Relaxed structures: Cmcm SnSe(010) on P4mm BaTiO3(210)

2 cells of SnSe(010) on 1 of BaTiO3(210), with [001] along [001]; the film is strained by +4.5% and −4.5% in the plane and +0.1% along its normal. The learned potential PET-MAD placed the film on the substrate, for up to three pairs of terminations. DFT then relaxed up to 6 Å on each side of the interface, with the rest of the substrate held and the rest of the film rigid, and the same atoms of each slab alone.

The interface (11 Ba, 33 O, 16 Se, 16 Sn and 11 Ti atoms), relaxed in r2SCAN+rVV10:
87
Lattice="4.0379 0 0 0 8.891 0 0 0 56" pbc="T T F"
O 3.878 2.6 6.873
Ti 2.057 2.871 7.305
O 1.995 7.292 7.316
Ba 4.03 8.812 7.954
O 1.975 4.438 8.052
O 1.952 1.781 8.706
Ti 2.083 6.333 8.761
O 3.945 6.262 8.987
Ba 0.004 3.646 9.894
O 1.95 8.058 9.864
O 3.93 0.906 10.657
Ti 2.094 0.82 10.795
O 1.968 5.273 10.808
O 1.96 2.625 11.58
Ba 0.011 7.054 11.575
O 1.974 0 12.508
Ti 2.087 4.446 12.508
O 3.953 4.446 12.508
Ba 0.013 1.778 13.397
O 1.974 6.224 13.397
O 1.974 3.556 14.286
Ti 2.087 8.002 14.286
O 3.953 8.002 14.286
O 1.974 0.889 15.175
Ba 0.013 5.335 15.175
Ti 2.087 2.667 16.064
O 3.953 2.667 16.064
O 1.974 7.113 16.064
Ba 0.013 0 16.953
O 1.974 4.446 16.953
O 1.974 1.778 17.842
Ti 2.087 6.224 17.842
O 3.953 6.224 17.842
Ba 0.013 3.556 18.732
O 1.974 8.002 18.732
Ti 2.087 0.889 19.621
O 3.953 0.889 19.621
O 1.974 5.335 19.621
O 1.971 2.694 20.516
Ba 0.011 7.139 20.535
O 1.971 0.041 21.369
Ti 2.112 4.483 21.362
O 3.936 4.455 21.431
Ba 0.01 1.721 22.233
O 1.95 6.199 22.297
O 1.963 3.569 23.19
Ti 2.058 7.896 23.248
O 3.951 7.975 23.188
O 1.931 0.819 24.203
Ba 0.016 5.315 24.365
Ti 2.089 2.665 24.752
O 3.933 2.498 24.879
O 1.974 7.137 24.902
Ba 4.01 8.811 25.792
O 1.903 4.029 25.976
Sn 1.956 4.155 28.109
Se 3.987 2.202 28.466
Se 3.994 6.636 28.634
Sn 1.976 8.516 28.656
Se 1.969 0.048 31.202
Sn 3.988 2.047 31.249
Se 1.968 4.374 31.285
Sn 3.988 6.194 31.471
Sn 1.964 2.399 34.342
Sn 1.964 6.844 34.342
Se 3.982 0.175 34.581
Se 3.982 4.62 34.581
Se 1.963 2.397 37.044
Se 1.963 6.843 37.044
Sn 3.982 0.176 37.284
Sn 3.982 4.622 37.284
Sn 1.964 0.176 40.214
Sn 1.964 4.621 40.214
Se 3.982 2.398 40.454
Se 3.982 6.843 40.454
Se 1.963 0.175 42.916
Se 1.963 4.62 42.916
Sn 3.982 2.399 43.156
Sn 3.982 6.844 43.156
Sn 1.935 1.886 46.083
Sn 1.935 6.332 46.083
Se 3.958 0.005 46.386
Se 3.958 4.451 46.386
Se 1.94 2.248 48.785
Se 1.94 6.694 48.785
Sn 3.959 4.144 49.095
Sn 3.959 8.59 49.095

The strained slab of Cmcm SnSe(010) alone (16 Se and 16 Sn atoms), relaxed in r2SCAN+rVV10:
32
Lattice="4.0379 0 0 0 8.891 0 0 0 34.56" pbc="T T F"
Sn 2.024 0.777 6.942
Sn 2.024 5.222 6.941
Se 0.005 2.671 7.273
Se 0.005 7.116 7.272
Se 2.024 0.464 9.632
Se 2.024 4.909 9.631
Sn 0.006 3.009 9.967
Sn 0.006 7.455 9.966
Sn 2.024 2.541 12.872
Sn 2.024 6.987 12.872
Se 0.004 0.317 13.111
Se 0.004 4.763 13.111
Se 2.023 2.54 15.574
Se 2.023 6.985 15.574
Sn 0.004 0.319 15.814
Sn 0.004 4.764 15.814
Sn 2.024 0.318 18.744
Sn 2.024 4.764 18.744
Se 0.004 2.54 18.984
Se 0.004 6.986 18.984
Se 2.023 0.317 21.446
Se 2.023 4.763 21.446
Sn 0.004 2.541 21.686
Sn 0.004 6.987 21.686
Sn 1.995 2.029 24.613
Sn 1.995 6.474 24.613
Se 4.018 0.148 24.915
Se 4.018 4.593 24.915
Se 2 2.391 27.316
Se 2 6.836 27.316
Sn 4.019 4.287 27.625
Sn 4.019 8.732 27.625

The interface (11 Ba, 33 O, 16 Se, 16 Sn and 11 Ti atoms), relaxed in r2SCAN+rVV10:
87
Lattice="4.0379 0 0 0 8.891 0 0 0 56" pbc="T T F"
O 1.963 1.147 7.106
Ba 4.011 5.435 7.238
O 3.969 2.899 7.894
O 1.975 7.042 7.96
Ti 2.055 2.573 8.083
Ba 0.012 0.02 8.538
O 1.955 4.552 8.693
O 1.974 1.81 9.745
Ti 2.047 6.312 9.669
O 3.962 6.265 9.701
Ba 0.009 3.605 10.64
O 1.954 8.04 10.587
Ti 2.115 0.859 11.506
O 3.939 0.886 11.467
O 1.971 5.321 11.507
O 1.974 2.667 12.377
Ba 0.013 7.113 12.377
O 1.974 0 13.266
Ti 2.087 4.446 13.266
O 3.953 4.446 13.266
Ba 0.013 1.778 14.155
O 1.974 6.224 14.155
O 1.974 3.556 15.044
Ti 2.087 8.002 15.044
O 3.953 8.002 15.044
O 1.974 0.889 15.933
Ba 0.013 5.335 15.933
Ti 2.087 2.667 16.822
O 3.953 2.667 16.822
O 1.974 7.113 16.822
Ba 0.013 0 17.711
O 1.974 4.446 17.711
O 1.974 1.778 18.6
Ti 2.087 6.224 18.6
O 3.953 6.224 18.6
Ba 0.013 3.556 19.489
O 1.974 8.002 19.489
Ti 2.087 0.889 20.378
O 3.953 0.889 20.378
O 1.974 5.335 20.378
O 1.969 2.691 21.294
Ba 0.014 7.146 21.279
O 1.967 0.029 22.11
Ti 2.098 4.498 22.122
O 3.934 4.445 22.192
Ba 0.019 1.728 22.996
O 1.954 6.191 23.036
O 3.929 7.973 23.866
Ti 2.118 7.964 24.008
O 1.943 3.606 24.05
O 1.963 0.88 24.796
Ba 4.029 5.402 24.924
Ti 2.112 2.514 25.504
O 1.97 7.042 25.615
O 3.904 2.741 25.696
Sn 1.896 7.774 27.658
Sn 1.822 3.273 28.34
Se 3.906 5.919 28.291
Se 3.865 1.48 28.663
Se 1.87 3.861 30.857
Se 1.867 8.126 30.93
Sn 3.894 5.839 31.091
Sn 3.885 1.038 31.355
Sn 1.857 1.617 34.114
Sn 1.857 6.062 34.114
Se 3.875 3.838 34.353
Se 3.875 8.284 34.353
Se 1.857 1.615 36.816
Se 1.857 6.061 36.816
Sn 3.876 3.839 37.056
Sn 3.876 8.285 37.056
Sn 1.857 3.839 39.986
Sn 1.857 8.285 39.986
Se 3.875 1.616 40.225
Se 3.875 6.061 40.225
Se 1.857 3.838 42.688
Se 1.857 8.284 42.688
Sn 3.876 1.617 42.928
Sn 3.876 6.062 42.928
Sn 1.829 1.104 45.855
Sn 1.829 5.55 45.855
Se 3.852 3.668 46.157
Se 3.852 8.114 46.157
Se 1.834 1.466 48.557
Se 1.834 5.911 48.557
Sn 3.853 3.362 48.867
Sn 3.853 7.808 48.867
